Relaxed structures from a DFT study of CH3F adsorbed on bare CoSi2(111), ending in a Si-Co-Si trilayer

They can include metastable forms and reference structures, such as a clean host or a free molecule. Learned potentials proposed many of the starting structures, and made any amorphous part.

A slab (CCo27FH3Si54), relaxed in r2SCAN+rVV10 with the first 27 atoms held:
86
Lattice="11.2586 0 0 -5.6293 9.7502 0 0 0 25" pbc="T T F"
Si 0 0 5
Si 3.753 0 5
Si 7.506 0 5
Si -1.876 3.25 5
Si 1.876 3.25 5
Si 5.629 3.25 5
Si -3.753 6.5 5
Si 0 6.5 5
Si 3.753 6.5 5
Co 0 2.167 5.766
Co 3.753 2.167 5.766
Co 7.506 2.167 5.766
Co -1.876 5.417 5.766
Co 1.876 5.417 5.766
Co 5.629 5.417 5.766
Co -3.753 8.667 5.766
Co 0 8.667 5.766
Co 3.753 8.667 5.766
Si 1.876 1.083 6.532
Si 5.629 1.083 6.532
Si 9.382 1.083 6.532
Si 0 4.333 6.532
Si 3.753 4.333 6.532
Si 7.506 4.333 6.532
Si -1.876 7.583 6.532
Si 1.876 7.583 6.532
Si 5.629 7.583 6.532
Si 0.003 2.164 8.041
Si 3.759 2.162 8.046
Si 7.513 2.164 8.041
Si -1.871 5.415 8.04
Si 1.88 5.415 8.041
Si 5.638 5.415 8.041
Si -3.747 8.661 8.041
Si 0.005 8.661 8.041
Si 3.759 8.663 8.042
Co 1.88 1.078 8.842
Co 5.637 1.078 8.842
Co 9.388 1.08 8.846
Co 0.003 4.332 8.842
Co 3.759 4.332 8.841
Co 7.513 4.332 8.844
Co -1.871 7.579 8.845
Co 1.882 7.58 8.845
Co 5.636 7.58 8.846
Si -1.871 3.247 9.638
Si 1.881 3.247 9.623
Si 5.635 3.247 9.626
Si -3.747 6.497 9.641
Si 0.005 6.497 9.639
Si 3.758 6.499 9.636
Si -5.625 9.746 9.637
Si -1.871 9.747 9.632
Si 1.883 9.746 9.639
Si 1.885 1.073 11.137
Si 5.645 1.074 11.137
Si 9.393 1.076 11.14
Si 0.009 4.328 11.137
Si 3.765 4.332 11.137
Si 7.519 4.329 11.139
Si -1.865 7.577 11.14
Si 1.888 7.577 11.141
Si 5.641 7.577 11.141
Co -1.866 3.245 11.934
Co 1.887 3.244 11.915
Co 5.637 3.243 11.918
Co -3.743 6.495 11.937
Co 0.01 6.494 11.934
Co 3.763 6.495 11.933
Co -5.62 9.744 11.933
Co -1.865 9.748 11.927
Co 1.887 9.744 11.936
Si 0.01 2.164 12.586
Si 3.756 2.166 12.569
Si 7.512 2.164 12.584
Si -1.87 5.413 12.594
Si 1.884 5.409 12.586
Si 5.635 5.409 12.588
Si -3.743 8.666 12.591
Si 0.005 8.663 12.589
Si 3.76 8.663 12.593
H 5.511 0.941 15.171
F 3.919 2.175 15.391
C 5.18 1.753 15.82
H 5.867 2.597 15.751
H 5.089 1.409 16.85

A slab (CCo27FH3Si54), relaxed in r2SCAN+rVV10 with the first 27 atoms held:
86
Lattice="11.2586 0 0 -5.6293 9.7502 0 0 0 25" pbc="T T F"
Si 0 0 5
Si 3.753 0 5
Si 7.506 0 5
Si -1.876 3.25 5
Si 1.876 3.25 5
Si 5.629 3.25 5
Si -3.753 6.5 5
Si 0 6.5 5
Si 3.753 6.5 5
Co 0 2.167 5.766
Co 3.753 2.167 5.766
Co 7.506 2.167 5.766
Co -1.876 5.417 5.766
Co 1.876 5.417 5.766
Co 5.629 5.417 5.766
Co -3.753 8.667 5.766
Co 0 8.667 5.766
Co 3.753 8.667 5.766
Si 1.876 1.083 6.532
Si 5.629 1.083 6.532
Si 9.382 1.083 6.532
Si 0 4.333 6.532
Si 3.753 4.333 6.532
Si 7.506 4.333 6.532
Si -1.876 7.583 6.532
Si 1.876 7.583 6.532
Si 5.629 7.583 6.532
Si 0.004 2.164 8.04
Si 3.756 2.165 8.042
Si 7.513 2.165 8.041
Si -1.871 5.41 8.041
Si 1.882 5.411 8.041
Si 5.635 5.413 8.042
Si -3.75 8.664 8.041
Si 0.006 8.663 8.045
Si 3.76 8.665 8.041
Co 1.879 1.081 8.842
Co 5.635 1.082 8.841
Co 9.389 1.081 8.844
Co 0.005 4.328 8.844
Co 3.758 4.33 8.846
Co 7.512 4.33 8.846
Co -1.873 7.578 8.841
Co 1.884 7.579 8.842
Co 5.634 7.58 8.846
Si -1.871 3.247 9.64
Si 1.881 3.247 9.638
Si 5.635 3.248 9.637
Si -3.749 6.496 9.637
Si 0.005 6.497 9.629
Si 3.759 6.496 9.639
Si -5.625 9.747 9.638
Si -1.872 9.747 9.624
Si 1.881 9.747 9.629
Si 1.885 1.078 11.137
Si 5.641 1.081 11.137
Si 9.393 1.078 11.14
Si 0.01 4.325 11.14
Si 3.764 4.327 11.141
Si 7.517 4.326 11.141
Si -1.869 7.574 11.137
Si 1.892 7.574 11.137
Si 5.64 7.576 11.141
Co -1.868 3.244 11.937
Co 1.886 3.243 11.934
Co 5.639 3.245 11.933
Co -3.744 6.494 11.933
Co 0.011 6.497 11.923
Co 3.763 6.494 11.936
Co -5.62 9.745 11.934
Co -1.867 9.744 11.915
Co 1.883 9.741 11.923
Si 0.006 2.163 12.593
Si 3.76 2.159 12.586
Si 7.511 2.158 12.59
Si -1.867 5.415 12.59
Si 1.881 5.412 12.587
Si 5.636 5.412 12.593
Si -3.743 8.664 12.586
Si 0.001 8.665 12.57
Si 3.759 8.665 12.587
H 1.83 7.565 15.01
F 0.125 8.59 15.403
C 1.285 7.964 15.867
H 1.889 8.707 16.388
H 0.992 7.159 16.54

A slab (CCo27FH3Si54), relaxed in r2SCAN+rVV10 with the first 27 atoms held:
86
Lattice="11.2586 0 0 -5.6293 9.7502 0 0 0 25" pbc="T T F"
Si 0 0 5
Si 3.753 0 5
Si 7.506 0 5
Si -1.876 3.25 5
Si 1.876 3.25 5
Si 5.629 3.25 5
Si -3.753 6.5 5
Si 0 6.5 5
Si 3.753 6.5 5
Co 0 2.167 5.766
Co 3.753 2.167 5.766
Co 7.506 2.167 5.766
Co -1.876 5.417 5.766
Co 1.876 5.417 5.766
Co 5.629 5.417 5.766
Co -3.753 8.667 5.766
Co 0 8.667 5.766
Co 3.753 8.667 5.766
Si 1.876 1.083 6.532
Si 5.629 1.083 6.532
Si 9.382 1.083 6.532
Si 0 4.333 6.532
Si 3.753 4.333 6.532
Si 7.506 4.333 6.532
Si -1.876 7.583 6.532
Si 1.876 7.583 6.532
Si 5.629 7.583 6.532
Si 0.005 2.162 8.04
Si 3.756 2.164 8.041
Si 7.513 2.164 8.041
Si -1.872 5.411 8.042
Si 1.882 5.411 8.042
Si 5.635 5.413 8.042
Si -3.75 8.665 8.041
Si 0.005 8.664 8.045
Si 3.761 8.665 8.041
Co 1.879 1.081 8.844
Co 5.635 1.083 8.842
Co 9.389 1.081 8.845
Co 0.005 4.327 8.843
Co 3.758 4.33 8.846
Co 7.511 4.33 8.846
Co -1.874 7.58 8.841
Co 1.884 7.58 8.842
Co 5.635 7.581 8.846
Si -1.871 3.246 9.638
Si 1.881 3.247 9.639
Si 5.634 3.249 9.639
Si -3.75 6.496 9.636
Si 0.005 6.497 9.623
Si 3.759 6.497 9.636
Si -5.625 9.747 9.64
Si -1.872 9.748 9.627
Si 1.881 9.748 9.63
Si 1.885 1.077 11.139
Si 5.64 1.082 11.137
Si 9.394 1.077 11.14
Si 0.011 4.324 11.138
Si 3.764 4.327 11.141
Si 7.516 4.327 11.141
Si -1.87 7.575 11.137
Si 1.892 7.576 11.137
Si 5.64 7.578 11.141
Co -1.867 3.245 11.934
Co 1.885 3.244 11.935
Co 5.639 3.245 11.936
Co -3.744 6.494 11.933
Co 0.009 6.495 11.914
Co 3.763 6.495 11.933
Co -5.621 9.744 11.937
Co -1.864 9.744 11.921
Co 1.882 9.744 11.925
Si 0.006 2.163 12.593
Si 3.759 2.161 12.585
Si 7.513 2.161 12.588
Si -1.868 5.415 12.586
Si 1.88 5.415 12.586
Si 5.635 5.413 12.593
Si -3.743 8.664 12.589
Si 0.005 8.658 12.569
Si 3.755 8.664 12.591
H 5.865 1.027 15.171
F -0.044 8.782 15.395
C 5.331 0.337 15.826
H 4.258 0.515 15.77
H 5.688 0.428 16.852

A slab (CCo27FH3Si54), relaxed in r2SCAN+rVV10 with the first 27 atoms held:
86
Lattice="11.2586 0 0 -5.6293 9.7502 0 0 0 25" pbc="T T F"
Si 0 0 5
Si 3.753 0 5
Si 7.506 0 5
Si -1.876 3.25 5
Si 1.876 3.25 5
Si 5.629 3.25 5
Si -3.753 6.5 5
Si 0 6.5 5
Si 3.753 6.5 5
Co 0 2.167 5.766
Co 3.753 2.167 5.766
Co 7.506 2.167 5.766
Co -1.876 5.417 5.766
Co 1.876 5.417 5.766
Co 5.629 5.417 5.766
Co -3.753 8.667 5.766
Co 0 8.667 5.766
Co 3.753 8.667 5.766
Si 1.876 1.083 6.532
Si 5.629 1.083 6.532
Si 9.382 1.083 6.532
Si 0 4.333 6.532
Si 3.753 4.333 6.532
Si 7.506 4.333 6.532
Si -1.876 7.583 6.532
Si 1.876 7.583 6.532
Si 5.629 7.583 6.532
Si 0.007 2.166 8.043
Si 3.761 2.166 8.04
Si 7.508 2.165 8.041
Si -1.871 5.413 8.041
Si 1.882 5.412 8.04
Si 5.634 5.409 8.04
Si -3.745 8.662 8.043
Si 0.006 8.664 8.041
Si 3.757 8.661 8.044
Co 1.886 1.082 8.843
Co 5.634 1.081 8.844
Co 9.386 1.081 8.842
Co 0.006 4.331 8.845
Co 3.758 4.33 8.845
Co 7.511 4.33 8.844
Co -1.87 7.58 8.846
Co 1.88 7.578 8.844
Co 5.635 7.575 8.842
Si -1.871 3.248 9.634
Si 1.882 3.248 9.639
Si 5.634 3.247 9.639
Si -3.746 6.496 9.637
Si 0.005 6.497 9.64
Si 3.757 6.496 9.638
Si -5.624 9.746 9.614
Si -1.87 9.747 9.637
Si 1.88 9.746 9.633
Si 1.893 1.079 11.139
Si 5.639 1.077 11.138
Si 9.392 1.077 11.141
Si 0.011 4.328 11.139
Si 3.762 4.328 11.14
Si 7.516 4.327 11.138
Si -1.864 7.576 11.141
Si 1.885 7.575 11.139
Si 5.641 7.571 11.138
Co -1.867 3.244 11.93
Co 1.885 3.244 11.936
Co 5.637 3.245 11.935
Co -3.743 6.492 11.933
Co 0.009 6.494 11.937
Co 3.762 6.495 11.935
Co -5.616 9.743 11.9
Co -1.865 9.745 11.934
Co 1.885 9.744 11.927
Si 0.004 2.16 12.58
Si 3.76 2.163 12.593
Si 7.511 2.163 12.579
Si -1.869 5.411 12.592
Si 1.882 5.414 12.594
Si 5.636 5.412 12.593
Si -3.747 8.663 12.579
Si 0.009 8.663 12.591
Si 3.76 8.667 12.579
F 9.843 0.67 15.301
H 7.855 0.794 15.654
H 8.774 2.327 15.754
C 8.784 1.261 15.986
H 8.932 1.102 17.054

A slab (CCo27FH3Si54), relaxed in rev-vdW-DF2 with the first 27 atoms held:
86
Lattice="11.3464 0 0 -5.6732 9.8263 0 0 0 25.195" pbc="T T F"
Si 0 0 5.039
Si 3.782 0 5.039
Si 7.564 0 5.039
Si -1.891 3.275 5.039
Si 1.891 3.275 5.039
Si 5.673 3.275 5.039
Si -3.782 6.551 5.039
Si 0 6.551 5.039
Si 3.782 6.551 5.039
Co 0 2.184 5.811
Co 3.782 2.184 5.811
Co 7.565 2.184 5.811
Co -1.891 5.459 5.811
Co 1.891 5.459 5.811
Co 5.673 5.459 5.811
Co -3.782 8.735 5.811
Co 0 8.735 5.811
Co 3.782 8.735 5.811
Si 1.891 1.091 6.583
Si 5.673 1.091 6.583
Si 9.455 1.091 6.583
Si 0 4.367 6.583
Si 3.782 4.367 6.583
Si 7.564 4.367 6.583
Si -1.891 7.642 6.583
Si 1.891 7.642 6.583
Si 5.673 7.642 6.583
Si 0.003 2.181 8.103
Si 3.787 2.18 8.105
Si 7.57 2.182 8.103
Si -1.887 5.457 8.101
Si 1.894 5.457 8.103
Si 5.679 5.457 8.102
Si -3.778 8.729 8.102
Si 0.004 8.73 8.102
Si 3.787 8.732 8.103
Co 1.894 1.087 8.914
Co 5.679 1.088 8.914
Co 9.46 1.089 8.918
Co 0.003 4.365 8.915
Co 3.787 4.366 8.914
Co 7.57 4.366 8.917
Co -1.887 7.639 8.917
Co 1.895 7.64 8.918
Co 5.678 7.639 8.918
Si -1.886 3.273 9.728
Si 1.895 3.273 9.718
Si 5.678 3.273 9.72
Si -3.777 6.548 9.73
Si 0.004 6.548 9.727
Si 3.787 6.549 9.726
Si -5.669 9.822 9.726
Si -1.886 9.824 9.722
Si 1.897 9.823 9.727
Si 1.898 1.084 11.23
Si 5.686 1.084 11.23
Si 9.465 1.086 11.233
Si 0.008 4.362 11.231
Si 3.792 4.365 11.23
Si 7.574 4.363 11.233
Si -1.882 7.637 11.233
Si 1.901 7.637 11.233
Si 5.683 7.637 11.234
Co -1.882 3.271 12.04
Co 1.9 3.27 12.028
Co 5.679 3.269 12.031
Co -3.774 6.547 12.043
Co 0.008 6.545 12.04
Co 3.791 6.547 12.039
Co -5.665 9.821 12.039
Co -1.882 9.825 12.034
Co 1.9 9.821 12.041
Si 0.008 2.181 12.727
Si 3.783 2.184 12.717
Si 7.569 2.182 12.723
Si -1.886 5.456 12.73
Si 1.897 5.453 12.727
Si 5.677 5.452 12.729
Si -3.775 8.735 12.73
Si 0.004 8.731 12.725
Si 3.787 8.731 12.73
H 5.404 0.653 15.458
F 3.994 2.118 15.621
H 6.015 2.312 15.816
C 5.226 1.577 16.027
H 5.168 1.364 17.102

A slab (CCo27FH3Si54), relaxed in vdW-DF2 with the first 27 atoms held:
86
Lattice="11.6053 0 0 -5.8027 10.0505 0 0 0 25.77" pbc="T T F"
Si 0 0 5.154
Si 3.869 0 5.154
Si 7.737 0 5.154
Si -1.934 3.35 5.154
Si 1.934 3.35 5.154
Si 5.802 3.35 5.154
Si -3.869 6.7 5.154
Si 0 6.7 5.154
Si 3.869 6.7 5.154
Co 0 2.234 5.944
Co 3.869 2.234 5.944
Co 7.737 2.234 5.944
Co -1.934 5.584 5.944
Co 1.934 5.584 5.944
Co 5.802 5.584 5.944
Co -3.869 8.934 5.944
Co 0 8.934 5.944
Co 3.869 8.934 5.944
Si 1.934 1.116 6.733
Si 5.802 1.116 6.733
Si 9.671 1.116 6.733
Si 0 4.466 6.733
Si 3.869 4.466 6.733
Si 7.737 4.466 6.733
Si -1.934 7.817 6.733
Si 1.934 7.817 6.733
Si 5.802 7.817 6.733
Si 0.004 2.23 8.281
Si 3.874 2.23 8.283
Si 7.743 2.231 8.281
Si -1.929 5.581 8.281
Si 1.939 5.581 8.281
Si 5.809 5.581 8.281
Si -3.863 8.929 8.281
Si 0.005 8.929 8.281
Si 3.874 8.93 8.281
Co 1.938 1.113 9.123
Co 5.809 1.113 9.123
Co 9.676 1.114 9.126
Co 0.005 4.464 9.124
Co 3.873 4.465 9.123
Co 7.743 4.464 9.126
Co -1.929 7.813 9.126
Co 1.939 7.814 9.126
Co 5.808 7.814 9.126
Si -1.929 3.347 9.969
Si 1.939 3.347 9.964
Si 5.807 3.347 9.964
Si -3.863 6.697 9.971
Si 0.005 6.697 9.969
Si 3.874 6.698 9.969
Si -5.798 10.047 9.969
Si -1.929 10.048 9.965
Si 1.94 10.047 9.969
Si 1.943 1.108 11.499
Si 5.817 1.108 11.499
Si 9.683 1.11 11.502
Si 0.012 4.46 11.5
Si 3.88 4.463 11.499
Si 7.748 4.46 11.502
Si -1.923 7.81 11.502
Si 1.946 7.81 11.502
Si 5.814 7.81 11.502
Co -1.923 3.344 12.324
Co 1.944 3.344 12.32
Co 5.811 3.342 12.32
Co -3.859 6.695 12.328
Co 0.01 6.693 12.325
Co 3.879 6.695 12.325
Co -5.793 10.044 12.325
Co -1.923 10.047 12.321
Co 1.945 10.044 12.325
Si 3.869 2.233 13.048
Si 7.743 2.232 13.049
Si 0.008 2.23 13.054
Si -1.929 5.58 13.055
Si 1.941 5.578 13.054
Si 5.806 5.577 13.055
Si -3.861 8.934 13.055
Si 0.004 8.929 13.05
Si 3.874 8.931 13.056
H 5.455 0.385 16.06
F 4.252 2.041 16.139
H 6.298 1.968 16.095
C 5.473 1.383 16.498
H 5.516 1.335 17.584
